Relaxed point defects in Ge2CdLi4Se6Te (Cc)

Each is one defect in a periodic cell, named by the atoms that it adds and removes. Nearby atoms may have rearranged, and its site needn't be the most stable one. Unless it was free, the lattice is the bulk crystal's, which may come from another functional.

Te in place of one Cd atom (Cd3Ge8Li16Se24Te5, charge +2), relaxed in r2SCAN:
56
Lattice="-9.0246 3.6223 -0.044 0.5911 0 -10.8168 -9.0246 -10.8668 -0.044" pbc="T T T"
Ge -8.404 -9.478 -10.848
Se -5.21 1.027 -10.449
Se -4.927 -6.223 -10.198
Ge -4.597 -1.178 -10.153
Ge -13.678 -4.932 -10.138
Se -10.158 -1.092 -9.997
Se -10.336 -8.5 -9.909
Li -9.803 -6.161 -9.191
Se -15.608 -5.999 -9.201
Se -6.522 -2.388 -9.248
Li -9.837 1.377 -9.179
Se -12.039 -5.27 -8.36
Li -6.199 -4.9 -8.354
Se -3.053 -1.501 -8.392
Li -6.15 2.241 -8.4
Te -11.55 -2.593 -8.077
Cd -2.263 0.966 -7.763
Se -8.113 -6.159 -7.369
Se -8.166 1.155 -7.367
Li -7.045 -1.011 -7.094
Li -7.128 -8.395 -6.925
Se -13.314 -8.485 -6.716
Se -4.354 -4.73 -6.51
Te -9.355 -2.575 -6.133
Li -12.678 -6.121 -5.97
Li -3.566 -2.205 -6.009
Te -9.235 -9.769 -5.893
Ge -8.808 -5.083 -5.464
Ge -8.734 2.267 -5.417
Se -14.542 -4.677 -5.066
Se -5.579 -1.048 -5.071
Ge -4.988 1.191 -4.754
Ge -5.032 -6.086 -4.649
Se -10.63 1.209 -4.475
Se -10.657 -6.077 -4.44
Se -6.95 -4.804 -3.861
Li -10.274 -1.176 -3.793
Se -6.88 2.372 -3.812
Li -10.143 -8.461 -3.661
Se -12.424 -9.389 -3.058
Li -15.484 -5.925 -2.997
Se -12.449 -2.185 -2.99
Li -6.339 -2.234 -2.97
Cd -11.583 -4.623 -2.374
Cd -2.543 -0.943 -2.394
Se -8.419 -1.174 -2.05
Se -8.332 -8.247 -1.881
Li -7.341 1.05 -1.608
Li -7.196 -6.053 -1.443
Se -13.569 -6.069 -1.233
Se -4.516 -2.405 -1.231
Li -12.928 -8.558 -0.711
Li -12.836 -1.157 -0.719
Te -9.43 2.56 -0.605
Te -9.454 -4.747 -0.514
Ge -8.882 -2.307 -0.092

Te in place of one Cd atom (Cd3Ge8Li16Se24Te5, charge +1, atomic moments summing to 0.6 μB), loosely relaxed in r2SCAN:
56
Lattice="-9.0246 3.6223 -0.044 0.5911 0 -10.8168 -9.0246 -10.8668 -0.044" pbc="T T T"
Ge -8.407 -9.471 -10.854
Se -5.222 0.994 -10.468
Se -4.976 -6.225 -10.239
Ge -4.567 -1.204 -10.167
Ge -13.649 -4.91 -10.09
Se -10.006 -1.098 -10.08
Se -10.339 -8.484 -9.92
Se -6.471 -2.456 -9.293
Li -9.904 -6.109 -9.156
Se -15.641 -5.972 -9.215
Li -9.816 1.354 -9.229
Se -12.12 -5.343 -8.358
Se -3.016 -1.487 -8.405
Li -6.126 2.29 -8.425
Li -6.113 -4.979 -8.33
Te -11.265 -2.26 -7.947
Cd -2.27 0.999 -7.778
Se -8.151 -6.061 -7.368
Se -8.144 1.173 -7.399
Li -7.025 -1.023 -7.146
Li -7.167 -8.324 -6.943
Se -13.314 -8.468 -6.701
Se -4.393 -4.821 -6.418
Li -3.594 -2.324 -6.066
Li -12.768 -6.028 -6.023
Te -9.247 -2.419 -5.98
Te -9.253 -9.766 -5.892
Ge -8.83 -5.011 -5.439
Ge -8.738 2.264 -5.443
Se -5.544 -1.065 -5.116
Se -14.645 -4.694 -5.01
Ge -4.984 1.17 -4.773
Ge -5.099 -6.109 -4.582
Se -10.722 -6.011 -4.488
Se -10.645 1.208 -4.512
Se -7.01 -4.818 -3.774
Se -6.894 2.338 -3.827
Li -10.191 -8.399 -3.689
Li -10.332 -1.148 -3.692
Se -12.443 -9.397 -3.055
Li -15.514 -5.958 -2.961
Li -6.234 -2.324 -3.034
Se -12.49 -2.221 -2.933
Cd -2.521 -0.936 -2.418
Cd -11.624 -4.661 -2.336
Se -8.31 -1.265 -2.149
Se -8.375 -8.271 -1.918
Li -7.357 0.997 -1.635
Li -7.224 -6.115 -1.39
Se -13.622 -6.075 -1.227
Se -4.452 -2.434 -1.234
Li -12.949 -8.528 -0.699
Li -12.819 -1.207 -0.642
Te -9.418 2.563 -0.628
Te -9.476 -4.787 -0.508
Ge -8.807 -2.363 -0.177

Te in place of one Ge atom (Cd4Ge7Li16Se24Te5, charge +2), loosely relaxed in r2SCAN:
56
Lattice="-9.0246 3.6223 -0.044 0.5911 0 -10.8168 -9.0246 -10.8668 -0.044" pbc="T T T"
Te -8.509 -9.74 -10.745
Ge -8.503 -2.126 -10.655
Se -5.232 -6.2 -10.398
Se -5.13 1.119 -10.374
Ge -13.579 -4.768 -10.198
Ge -4.646 -1.125 -10.102
Se -10.323 -8.283 -9.771
Se -10.487 -1.303 -9.746
Li -9.732 -5.783 -9.32
Se -15.449 -5.999 -9.16
Li -9.892 1.038 -9.168
Se -6.602 -2.254 -9.131
Se -12.028 -5.178 -8.459
Se -2.973 -1.421 -8.458
Li -6.181 -4.939 -8.351
Li -5.982 2.271 -8.299
Cd -2.248 0.991 -7.655
Cd -11.363 -2.733 -7.643
Se -8.074 1.261 -7.461
Se -8.184 -6.088 -7.361
Li -7.069 -8.258 -6.922
Li -7.189 -0.997 -6.933
Se -13.2 -8.42 -6.599
Se -4.306 -4.835 -6.64
Li -3.621 -2.38 -6.179
Li -12.581 -5.967 -6.05
Te -9.161 -9.718 -5.875
Te -9.227 -2.526 -5.838
Ge -8.702 2.283 -5.485
Ge -8.755 -4.996 -5.399
Se -14.485 -4.643 -5.063
Se -5.494 -1.065 -5.094
Ge -4.977 -6.017 -4.721
Se -10.626 1.179 -4.662
Ge -4.919 1.152 -4.735
Se -10.629 -6.048 -4.411
Se -6.835 2.357 -3.859
Se -6.909 -4.901 -3.79
Li -10.313 -1.137 -3.783
Li -10.356 -8.484 -3.748
Li -15.372 -5.969 -3.067
Li -6.517 -2.309 -3.118
Se -12.474 -2.052 -2.985
Se -3.414 1.282 -2.883
Cd -11.631 -4.491 -2.481
Cd -2.594 -1.243 -2.445
Se -8.437 -8.481 -1.964
Li -6.653 0.863 -1.806
Se -8.734 -0.653 -1.726
Li -7.303 -6.215 -1.573
Se -13.537 -5.993 -1.283
Se -4.751 -2.376 -1.229
Te -9.36 -4.49 -0.761
Te -9.306 1.725 -0.836
Li -12.88 -8.421 -0.68
Li -3.993 -4.788 -0.614

Te in place of one Ge atom (Cd4Ge7Li16Se24Te5, charge +1, atomic moments summing to 0.7 μB), relaxed in r2SCAN:
56
Lattice="-9.0246 3.6223 -0.044 0.5911 0 -10.8168 -9.0246 -10.8668 -0.044" pbc="T T T"
Te -8.493 -9.638 -10.774
Ge -8.484 -2.135 -10.733
Se -5.253 -6.268 -10.368
Se -5.202 1.066 -10.371
Ge -13.534 -4.823 -10.082
Ge -4.662 -1.168 -10.113
Se -10.541 -8.35 -9.883
Se -10.431 -1.219 -9.795
Li -9.707 -5.973 -9.299
Se -6.607 -2.306 -9.162
Li -9.862 1.152 -9.224
Se -15.226 -6.108 -8.976
Se -11.858 -5.069 -8.429
Li -6.135 -4.96 -8.354
Se -3.015 -1.465 -8.438
Li -5.991 2.23 -8.287
Cd -11.274 -2.611 -7.674
Cd -2.279 0.975 -7.731
Se -8.093 1.214 -7.432
Se -8.12 -6.116 -7.344
Li -7.149 -1.034 -6.955
Li -7.002 -8.311 -6.921
Se -13.21 -8.437 -6.606
Se -4.282 -4.823 -6.611
Li -12.582 -5.937 -6.141
Li -3.638 -2.369 -6.131
Te -9.183 -9.727 -5.949
Te -9.176 -2.522 -5.826
Ge -8.732 2.287 -5.487
Ge -8.736 -5.008 -5.405
Se -5.517 -1.061 -5.058
Se -14.451 -4.648 -5.032
Ge -4.958 -6.019 -4.696
Ge -4.945 1.162 -4.738
Se -10.642 1.195 -4.617
Se -10.651 -6.014 -4.457
Se -6.857 2.378 -3.867
Li -10.401 -8.458 -3.841
Se -6.905 -4.914 -3.771
Li -10.261 -1.141 -3.74
Li -15.395 -5.929 -3.03
Li -6.619 -2.257 -3.043
Se -12.443 -2.067 -2.968
Se -3.445 1.336 -2.897
Cd -11.621 -4.524 -2.446
Cd -2.598 -1.16 -2.421
Se -8.514 -8.463 -2.103
Se -8.647 -0.747 -1.791
Li -6.732 0.86 -1.806
Li -7.329 -6.277 -1.562
Se -13.554 -5.976 -1.25
Se -4.72 -2.391 -1.243
Te -9.323 2.08 -0.795
Li -13.035 -8.417 -0.731
Te -9.39 -4.552 -0.7
Li -4.017 -4.837 -0.588

Li in place of one Se atom (Cd4Ge8Li17Se23Te4, charge +1), loosely relaxed in r2SCAN:
56
Lattice="-9.0246 3.6223 -0.044 0.5911 0 -10.8168 -9.0246 -10.8668 -0.044" pbc="T T T"
Ge -8.471 -9.654 -10.759
Ge -8.436 -2.179 -10.771
Se -5.38 -6.205 -10.299
Li -10.817 -5.964 -10.281
Se -5.166 1.118 -10.326
Li -7.863 -6.949 -10.23
Ge -13.729 -4.818 -10.026
Ge -4.655 -1.125 -10.047
Se -10.398 -1.267 -9.828
Se -10.212 -8.402 -9.713
Se -15.667 -5.966 -9.104
Se -6.629 -2.221 -9.101
Li -9.927 1.124 -9.077
Se -12.094 -5.086 -8.357
Li -5.909 -4.635 -8.328
Se -3.051 -1.416 -8.326
Li -6.086 2.281 -8.256
Cd -11.185 -2.654 -7.664
Cd -2.321 1.019 -7.604
Se -8.129 1.229 -7.312
Li -7.228 -1.033 -6.801
Li -7.145 -8.348 -6.748
Se -13.295 -8.391 -6.55
Se -4.173 -4.826 -6.549
Li -12.566 -5.975 -5.961
Li -3.585 -2.345 -5.992
Te -9.104 -2.809 -5.924
Te -9.276 -9.722 -5.742
Ge -8.496 -5.392 -5.651
Ge -8.73 2.295 -5.354
Se -14.467 -4.587 -4.978
Se -5.495 -1.016 -4.977
Ge -4.905 -5.958 -4.599
Ge -4.963 1.211 -4.634
Se -10.535 -6.143 -4.468
Se -10.586 1.156 -4.444
Se -6.812 -4.791 -3.803
Li -10.087 -1.301 -3.797
Se -6.872 2.415 -3.732
Li -10.261 -8.428 -3.532
Li -15.402 -5.885 -2.96
Li -6.476 -2.2 -2.921
Se -12.331 -2.092 -2.905
Se -3.414 1.409 -2.841
Cd -11.507 -4.562 -2.632
Cd -2.626 -1.082 -2.362
Se -8.459 -1.002 -1.864
Se -8.408 -8.364 -1.777
Li -7.143 -6.133 -1.729
Li -7.261 1.143 -1.495
Se -13.502 -5.96 -1.126
Se -4.645 -2.403 -1.121
Te -9.357 -4.64 -0.676
Li -12.878 -8.503 -0.569
Li -13.007 -1.218 -0.602
Te -9.515 2.425 -0.503

Li in place of one Se atom (Cd4Ge8Li17Se23Te4, charge +3), loosely relaxed in r2SCAN:
56
Lattice="-9.0246 3.6223 -0.044 0.5911 0 -10.8168 -9.0246 -10.8668 -0.044" pbc="T T T"
Se -4.83 -6.164 -10.782
Se -5.153 1.06 -10.418
Ge -13.604 -4.832 -10.333
Ge -4.637 -1.15 -10.132
Se -10.349 -8.422 -9.871
Se -10.267 -1.223 -9.887
Li -3.756 -3.906 -9.552
Se -15.569 -5.84 -9.353
Li -9.785 -6.08 -9.292
Se -6.549 -2.389 -9.249
Li -9.847 1.249 -9.198
Li -6.307 -5.045 -8.875
Se -12.043 -5.181 -8.591
Se -3.085 -1.531 -8.369
Li -6.27 2.175 -8.394
Cd -11.41 -2.743 -7.943
Cd -2.342 1.005 -7.808
Se -8.235 0.983 -7.308
Se -7.865 -6.308 -7.136
Se -4.332 -4.74 -6.964
Li -7.061 -1.189 -7.029
Li -15.916 -5.178 -6.848
Se -13.405 -8.534 -6.713
Li -12.694 -6.084 -6.295
Te -9.32 -2.624 -6.127
Te -9.239 -9.825 -5.999
Li -3.713 -2.328 -5.965
Ge -5.82 -6.094 -5.759
Ge -8.869 -4.968 -5.362
Ge -8.834 2.223 -5.444
Se -14.226 -4.512 -4.995
Se -5.697 -1.064 -4.958
Ge -5.057 1.176 -4.726
Se -10.694 -6.229 -4.635
Se -10.67 1.101 -4.452
Li -8.762 -0.65 -4.347
Se -6.88 -4.84 -3.987
Li -10.247 -8.613 -3.809
Se -6.97 2.364 -3.82
Li -15.695 -5.846 -3.233
Se -3.439 1.396 -3.006
Li -6.359 -2.22 -2.802
Cd -2.513 -1.01 -2.371
Cd -11.298 -5.478 -2.191
Se -8.567 -8.215 -1.982
Se -8.395 -1.05 -1.909
Li -7.088 -6.25 -1.819
Li -7.321 1.168 -1.521
Se -13.7 -6.126 -1.427
Se -4.481 -2.504 -1.137
Li -12.373 -1.409 -1.111
Li -12.905 -8.525 -0.722
Te -9.181 -4.773 -0.571
Te -9.445 2.6 -0.542
Ge -8.967 -2.259 -0.052
Ge -9.043 -9.42 -0.048

Li in place of one Se atom (Cd4Ge8Li17Se23Te4, charge -1), loosely relaxed in r2SCAN:
56
Lattice="-9.0246 3.6223 -0.044 0.5911 0 -10.8168 -9.0246 -10.8668 -0.044" pbc="T T T"
Ge -8.36 -2.254 -10.648
Ge -4.678 -1.078 -10.488
Se -5.232 -6.111 -10.446
Se -5.139 1.288 -10.255
Ge -13.699 -4.727 -10.191
Se -10.311 -8.418 -9.92
Se -10.193 -1.209 -9.554
Li -9.926 -5.968 -9.279
Se -15.635 -5.879 -9.279
Se -6.547 -2.382 -9.107
Li -9.786 1.247 -9.1
Se -3.05 -1.527 -8.613
Se -12.111 -5.068 -8.446
Li -6.024 -4.901 -8.259
Li -5.972 2.508 -8.303
Cd -2.265 0.844 -7.926
Cd -11.167 -2.713 -7.553
Se -7.887 1.203 -7.453
Se -8.198 -5.869 -7.384
Li -7.284 -8.179 -7.06
Li -7.339 -1.184 -6.893
Se -13.161 -8.597 -6.592
Se -4.225 -5.049 -6.393
Li -3.463 -2.181 -6.322
Li -12.647 -6.121 -6.137
Te -9.26 -9.769 -5.97
Ge -8.609 2.278 -5.551
Te -9.37 -2.526 -5.384
Ge -8.72 -5.012 -5.28
Se -14.683 -4.948 -5.27
Se -5.529 -1.191 -5.038
Ge -4.917 1.053 -4.695
Se -10.505 1.19 -4.717
Ge -13.762 -2.93 -4.489
Se -10.681 -6.083 -4.443
Li -4.701 -3.604 -4.407
Se -6.796 -5.1 -3.75
Se -6.849 2.241 -3.812
Li -10.302 -8.526 -3.704
Li -15.486 -6.002 -3.103
Li -10.463 -0.803 -3.106
Se -3.419 1.216 -2.863
Cd -11.861 -4.262 -2.775
Li -6.053 -2.218 -2.416
Cd -2.49 -1.244 -2.435
Se -3.759 -3.535 -2.189
Se -8.412 -8.365 -2.02
Se -8.31 -1.075 -1.756
Li -7.581 -6.065 -1.478
Li -7.265 1.188 -1.375
Se -13.599 -5.873 -1.33
Li -12.963 -8.368 -0.701
Te -9.784 -4.516 -0.732
Te -9.468 2.542 -0.544
Li -12.759 -1.241 -0.216
Ge -9.026 -9.466 -0.081

Li in place of one Se atom (Cd4Ge8Li17Se23Te4, charge -3), loosely relaxed in r2SCAN:
56
Lattice="-9.0246 3.6223 -0.044 0.5911 0 -10.8168 -9.0246 -10.8668 -0.044" pbc="T T T"
Ge -8.417 -2.183 -10.783
Se -5.269 -6.093 -10.41
Se -5.165 1.161 -10.444
Li -10.795 -5.966 -10.292
Se -10.342 -8.48 -10.071
Ge -4.674 -1.078 -10.099
Se -10.368 -1.247 -9.83
Ge -13.557 -4.697 -9.696
Se -15.708 -6.089 -9.347
Se -6.64 -2.107 -9.064
Li -9.904 1.191 -9.086
Li -5.895 -4.642 -8.553
Se -3.082 -1.351 -8.364
Li -6.24 2.292 -8.396
Li -9.249 -7.072 -8.103
Se -11.016 -5.289 -7.975
Cd -11.33 -9.72 -7.799
Cd -10.997 -2.702 -7.595
Se -8.303 1.548 -7.238
Li -15.763 -5.874 -6.799
Li -7.365 -0.695 -6.828
Se -13.372 -8.335 -6.666
Se -4.231 -5.025 -6.67
Te -9.24 -8.988 -6.163
Li -3.826 -2.46 -6.111
Li -12.287 -6.038 -5.988
Ge -8.706 -5.278 -5.746
Te -8.983 -2.586 -5.722
Se -5.576 -0.913 -5.075
Ge -9.019 2.629 -5.142
Se -14.296 -4.754 -5.016
Ge -4.915 -6.091 -4.647
Ge -4.904 1.289 -4.647
Se -1.941 -2.607 -4.536
Se -10.522 -5.987 -4.249
Se -6.806 -4.993 -3.784
Li -10.096 -8.352 -3.718
Li -10.18 -1.164 -3.736
Se -6.675 2.478 -3.663
Li -6.512 -2.367 -3.092
Se -3.161 1.331 -3.021
Li -15.129 -5.968 -2.891
Se -12.349 -2.104 -2.95
Cd -2.674 -1.223 -2.481
Cd -11.504 -4.502 -2.376
Se -8.289 -8.562 -2.005
Se -8.394 -1.067 -1.904
Li -7.247 -6.291 -1.608
Li -7.35 1.19 -1.574
Se -4.719 -2.405 -1.153
Se -13.379 -5.879 -1.033
Li -12.954 -8.422 -0.918
Li -3.992 -4.846 -0.606
Te -9.279 -4.65 -0.552
Te -9.608 2.384 -0.602
Ge -9.035 -9.666 -0.095

Li in place of one Se atom (Cd4Ge8Li17Se23Te4, charge +2, atomic moments summing to 0.6 μB), loosely relaxed in r2SCAN:
56
Lattice="-9.0246 3.6223 -0.044 0.5911 0 -10.8168 -9.0246 -10.8668 -0.044" pbc="T T T"
Ge -8.487 -9.688 -10.782
Ge -8.43 -2.191 -10.776
Se -5.344 -6.243 -10.334
Li -10.803 -6.024 -10.273
Se -5.167 1.112 -10.342
Li -7.818 -7.021 -10.19
Ge -4.656 -1.127 -10.069
Ge -13.718 -4.856 -10.041
Se -10.398 -1.273 -9.847
Se -10.194 -8.435 -9.697
Se -15.647 -6.026 -9.16
Se -6.623 -2.232 -9.12
Li -9.944 1.123 -9.086
Se -12.09 -5.12 -8.359
Li -5.791 -4.598 -8.45
Se -3.071 -1.436 -8.336
Li -6.084 2.253 -8.266
Cd -11.274 -2.668 -7.75
Cd -2.338 0.993 -7.611
Se -8.147 1.233 -7.321
Li -7.091 -0.956 -6.867
Li -7.059 -8.612 -6.794
Se -13.295 -8.384 -6.561
Se -4.19 -4.816 -6.555
Li -12.61 -5.974 -5.971
Te -9.117 -2.649 -5.99
Li -3.592 -2.318 -5.995
Te -9.289 -9.712 -5.764
Ge -8.739 2.305 -5.361
Ge -8.646 -5.056 -5.302
Se -14.505 -4.597 -4.964
Se -5.483 -0.997 -4.966
Ge -4.902 -5.988 -4.638
Ge -4.958 1.234 -4.636
Se -10.611 1.192 -4.452
Se -10.576 -6.094 -4.41
Se -6.775 -4.76 -3.729
Li -10.128 -1.189 -3.74
Se -6.884 2.413 -3.74
Li -10.223 -8.442 -3.544
Se -12.426 -9.409 -2.899
Li -15.415 -5.929 -2.94
Se -12.339 -2.103 -2.941
Li -6.437 -2.126 -2.894
Cd -11.566 -4.552 -2.461
Cd -2.632 -1.035 -2.372
Se -8.457 -1.022 -1.872
Se -8.402 -8.39 -1.785
Li -7.171 -6.184 -1.71
Li -7.274 1.14 -1.503
Se -13.495 -6.016 -1.129
Se -4.623 -2.4 -1.135
Li -12.85 -8.554 -0.553
Te -9.351 -4.665 -0.637
Li -12.992 -1.215 -0.635
Te -9.534 2.394 -0.518

Li in place of one Se atom (Cd4Ge8Li17Se23Te4, charge -2, atomic moments summing to 0.6 μB), loosely relaxed in r2SCAN:
56
Lattice="-9.0246 3.6223 -0.044 0.5911 0 -10.8168 -9.0246 -10.8668 -0.044" pbc="T T T"
Ge -8.354 -2.276 -10.661
Ge -4.693 -1.086 -10.488
Se -5.194 -6.106 -10.437
Se -5.153 1.286 -10.286
Ge -13.681 -4.729 -10.185
Se -10.325 -8.443 -9.943
Se -10.187 -1.211 -9.59
Li -9.937 -5.999 -9.267
Se -15.635 -5.846 -9.24
Se -6.545 -2.357 -9.106
Li -9.796 1.232 -9.092
Se -3.059 -1.517 -8.61
Se -12.107 -5.058 -8.43
Li -5.977 2.525 -8.327
Li -6.042 -4.908 -8.24
Cd -2.246 0.841 -7.9
Cd -11.177 -2.681 -7.551
Se -7.881 1.224 -7.46
Se -8.244 -5.792 -7.428
Li -7.272 -8.058 -7.023
Li -7.388 -1.19 -6.864
Se -13.184 -8.621 -6.611
Se -4.215 -5.013 -6.388
Li -3.495 -2.281 -6.338
Li -12.693 -6.13 -6.128
Te -9.24 -9.739 -5.967
Ge -8.61 2.294 -5.557
Te -9.433 -2.436 -5.406
Se -14.656 -4.886 -5.25
Ge -8.773 -5.002 -5.233
Se -5.542 -1.209 -5.035
Ge -4.932 1.038 -4.702
Se -10.519 1.237 -4.716
Se -10.803 -6.16 -4.46
Li -4.741 -3.644 -4.391
Ge -13.692 -2.886 -4.403
Se -6.85 2.245 -3.816
Li -10.3 -8.507 -3.678
Se -6.702 -5.157 -3.714
Li -10.478 -0.85 -3.177
Li -15.426 -5.981 -3.108
Se -3.428 1.215 -2.871
Cd -11.766 -4.235 -2.835
Li -6.08 -2.309 -2.438
Cd -2.477 -1.219 -2.419
Se -3.758 -3.475 -2.166
Se -8.384 -8.393 -2
Se -8.298 -1.112 -1.781
Li -7.528 -6.075 -1.476
Li -7.295 1.174 -1.397
Se -13.573 -5.873 -1.313
Li -12.977 -8.355 -0.721
Te -9.743 -4.571 -0.703
Te -9.48 2.535 -0.538
Li -12.708 -1.32 -0.311
Ge -9.011 -9.487 -0.06

Li in place of one Te atom (Cd4Ge8Li17Se24Te3, charge +1), loosely relaxed in r2SCAN:
56
Lattice="-9.0246 3.6223 -0.044 0.5911 0 -10.8168 -9.0246 -10.8668 -0.044" pbc="T T T"
Ge -8.513 -9.484 -10.817
Ge -8.4 -2.468 -10.837
Se -5.012 -6.277 -10.334
Se -5.257 0.942 -10.306
Ge -13.726 -4.989 -10.171
Ge -4.639 -1.293 -10.13
Se -10.418 -8.466 -9.862
Se -10.123 -1.345 -9.578
Se -15.753 -5.852 -9.17
Se -6.543 -2.522 -9.204
Li -9.851 -6.095 -9.084
Li -9.913 1.215 -9.087
Se -12.16 -5.329 -8.427
Li -6.295 2.543 -8.383
Li -6.072 -4.988 -8.262
Cd -12.019 -2.742 -8.315
Se -3.143 -1.505 -8.289
Cd -2.228 0.962 -7.747
Li -8.375 -1.511 -7.521
Li -5.531 -0.039 -7.431
Se -8.217 -5.672 -7.296
Se -8.068 1.05 -7.333
Li -7.319 -7.978 -6.903
Se -13.374 -8.609 -6.648
Se -4.18 -4.858 -6.507
Li -12.716 -6.065 -6.003
Te -9.219 -9.853 -5.878
Li -3.646 -2.428 -5.921
Ge -8.709 2.176 -5.376
Ge -8.909 -4.441 -5.345
Se -14.623 -4.649 -5.122
Se -5.661 -1.11 -5.087
Se -10.637 -6.052 -4.572
Ge -5.003 -6.075 -4.62
Ge -5.021 1.09 -4.637
Se -10.581 1.044 -4.477
Li -10.259 -8.392 -3.719
Se -6.851 -4.866 -3.726
Li -10.137 -1.384 -3.747
Se -6.906 2.305 -3.725
Li -15.565 -5.861 -3.07
Li -6.388 -2.421 -2.952
Se -12.323 -2.319 -2.992
Se -3.398 1.319 -2.936
Cd -11.655 -4.846 -2.497
Cd -2.514 -1.114 -2.367
Se -8.481 -8.315 -1.895
Se -8.421 -1.243 -1.907
Li -7.291 -6.099 -1.513
Li -7.427 1.012 -1.468
Se -13.738 -6.17 -1.29
Se -4.518 -2.529 -1.176
Li -13.002 -8.581 -0.668
Li -12.693 -1.324 -0.648
Te -9.557 -4.868 -0.546
Te -9.508 2.517 -0.481

Li in place of one Te atom (Cd4Ge8Li17Se24Te3, charge +3), loosely relaxed in r2SCAN:
56
Lattice="-9.0246 3.6223 -0.044 0.5911 0 -10.8168 -9.0246 -10.8668 -0.044" pbc="T T T"
Ge -8.362 -2.322 -10.674
Se -5.155 0.947 -10.375
Se -5.015 -6.315 -10.294
Ge -13.698 -5.038 -10.194
Ge -4.587 -1.269 -10.088
Se -10.372 -8.583 -9.925
Se -10.193 -1.189 -9.632
Li -9.834 1.404 -9.423
Se -15.676 -6.045 -9.295
Li -9.918 -6.268 -9.169
Se -6.489 -2.438 -9.103
Se -12.101 -5.331 -8.463
Li -6.183 2.289 -8.456
Cd -11.939 -2.759 -8.444
Li -5.89 -4.891 -8.253
Se -2.998 -1.586 -8.328
Cd -2.244 0.915 -7.754
Se -8.08 -5.844 -7.409
Se -8.24 1.217 -7.397
Li -6.759 -0.741 -7.182
Li -7.064 -8.25 -7.101
Li -10.47 -0.086 -6.998
Se -13.347 -8.593 -6.734
Se -3.99 -4.827 -6.509
Li -12.679 -6.201 -6.156
Li -3.792 -2.183 -5.981
Te -9.195 -9.647 -5.911
Ge -8.7 2.386 -5.418
Ge -8.496 -5.59 -5.226
Se -14.463 -4.691 -5.163
Se -5.727 -1.046 -4.97
Ge -13.771 -2.54 -4.732
Ge -5.03 1.175 -4.735
Se -10.641 1.246 -4.613
Se -10.618 -5.848 -4.498
Se -6.744 -4.972 -3.791
Se -6.89 2.414 -3.804
Li -10.251 -8.395 -3.679
Li -10.25 -0.907 -3.396
Li -15.53 -5.823 -3.092
Se -3.428 1.427 -3.013
Se -12.265 -2.294 -2.939
Li -6.402 -2.218 -2.826
Cd -2.62 -0.996 -2.397
Cd -11.528 -4.708 -2.108
Se -8.421 -8.205 -1.929
Se -8.41 -1.186 -1.804
Li -7.232 1.016 -1.567
Li -7.201 -6.089 -1.435
Se -13.65 -6.143 -1.343
Se -4.516 -2.507 -1.173
Te -9.391 2.538 -0.781
Li -12.945 -8.582 -0.715
Li -12.746 -1.246 -0.613
Te -9.381 -4.786 -0.376
Ge -9.047 -9.51 -0.112

Li in place of one Te atom (Cd4Ge8Li17Se24Te3, charge -1), loosely relaxed in r2SCAN:
56
Lattice="-9.0246 3.6223 -0.044 0.5911 0 -10.8168 -9.0246 -10.8668 -0.044" pbc="T T T"
Ge -8.394 -2.339 -10.761
Se -5.157 -6.272 -10.451
Se -5.134 0.97 -10.388
Ge -13.67 -4.893 -10.19
Ge -4.613 -1.275 -10.06
Se -10.357 -8.462 -9.927
Se -10.236 -1.352 -9.661
Li -9.918 1.193 -9.463
Se -15.687 -5.957 -9.244
Li -9.819 -6.067 -9.136
Se -6.501 -2.494 -9.137
Se -12.135 -5.309 -8.475
Li -6.241 2.286 -8.458
Li -5.953 -5.1 -8.263
Se -2.984 -1.491 -8.317
Cd -2.262 1.033 -7.779
Se -8.287 1.071 -7.376
Se -8.193 -5.729 -7.321
Cd -10.816 -3.194 -7.256
Li -7.032 -1.071 -7.052
Li -10.557 -0.289 -7.029
Li -7.151 -7.953 -6.88
Se -13.391 -8.538 -6.72
Se -3.95 -4.902 -6.633
Li -12.745 -6.039 -6.087
Li -3.835 -2.409 -6.032
Te -9.201 -9.718 -5.91
Ge -9.071 -4.349 -5.477
Ge -8.75 2.304 -5.424
Se -14.472 -4.544 -5.096
Se -5.68 -1.106 -4.967
Ge -5.026 1.131 -4.757
Se -10.743 -6.05 -4.621
Ge -4.784 -5.942 -4.598
Se -10.623 1.113 -4.554
Se -6.69 -4.77 -3.934
Se -6.901 2.379 -3.82
Li -10.268 -8.321 -3.735
Li -9.994 -1.217 -3.604
Li -15.446 -5.732 -3.096
Se -3.414 1.36 -3.018
Se -12.096 -2.237 -2.925
Li -6.344 -2.508 -2.837
Cd -11.537 -4.785 -2.495
Cd -2.615 -1.076 -2.374
Se -8.454 -8.285 -1.979
Se -8.266 -1.182 -1.841
Li -7.215 -6.029 -1.733
Li -7.279 1.063 -1.539
Se -13.656 -6.093 -1.328
Se -4.459 -2.55 -1.092
Li -12.932 -8.482 -0.734
Te -9.415 2.563 -0.674
Te -9.425 -4.784 -0.558
Li -12.748 -1.456 -0.586
Ge -9.014 -9.45 -0.053
